Relaxed surfaces of AlScO3 (C2/m)

Miller indices refer to the conventional cell with roughly a = 12.6 Å, b = 3.1 Å, c = 5.8 Å, beta = 101.9°. A slab's termination, or an adsorbate's site, needn't be the most stable one. Unless it was free, the lattice is the bulk crystal's, which may come from another functional.

A (100) slab with F added as an adsorbate (Al8FO24Sc8, net moment 1 μB), relaxed in HSE06+D4 with the first 26 atoms held:
41
Lattice="-6.2267 0 0 -3.1133 -5.8413 0 0 0 25.2937" pbc="T T F"
O -6.227 -5.372 6.296
O -3.113 -5.372 6.296
O -6.227 -2.659 6.33
O -3.113 -2.659 6.33
Sc -7.783 -4.022 6.549
Sc -4.67 -4.022 6.549
Al -6.227 -1.087 7.137
Al -3.113 -1.087 7.137
O -4.67 -1.064 8.064
O -1.557 -1.064 8.064
O -7.783 -4.045 8.589
O -4.67 -4.045 8.589
Al -6.227 -3.995 9.479
Al -3.113 -3.995 9.479
Sc -4.67 -1.12 10.17
Sc -1.557 -1.12 10.17
O -6.227 -2.428 10.251
O -3.113 -2.428 10.251
O -6.227 -5.486 10.43
O -3.113 -5.486 10.43
O -4.67 -0.94 12.364
O -1.557 -0.94 12.364
O -7.783 -3.998 12.542
O -4.67 -3.998 12.542
Sc -6.227 -5.307 12.624
Sc -3.113 -5.307 12.624
Al -4.671 -2.439 13.329
Al -1.556 -2.429 13.342
O -6.218 -2.379 14.239
O -3.122 -2.379 14.239
O -6.223 -5.398 14.673
O -3.117 -5.398 14.673
Al -7.783 -5.498 15.498
Al -4.67 -5.299 15.584
O -7.788 -3.798 16.046
Sc -6.244 -2.372 16.341
Sc -3.097 -2.368 16.336
O -4.669 -3.749 16.415
O -1.558 -1.01 16.367
O -4.67 -1.06 16.51
F -7.749 -3.007 17.898
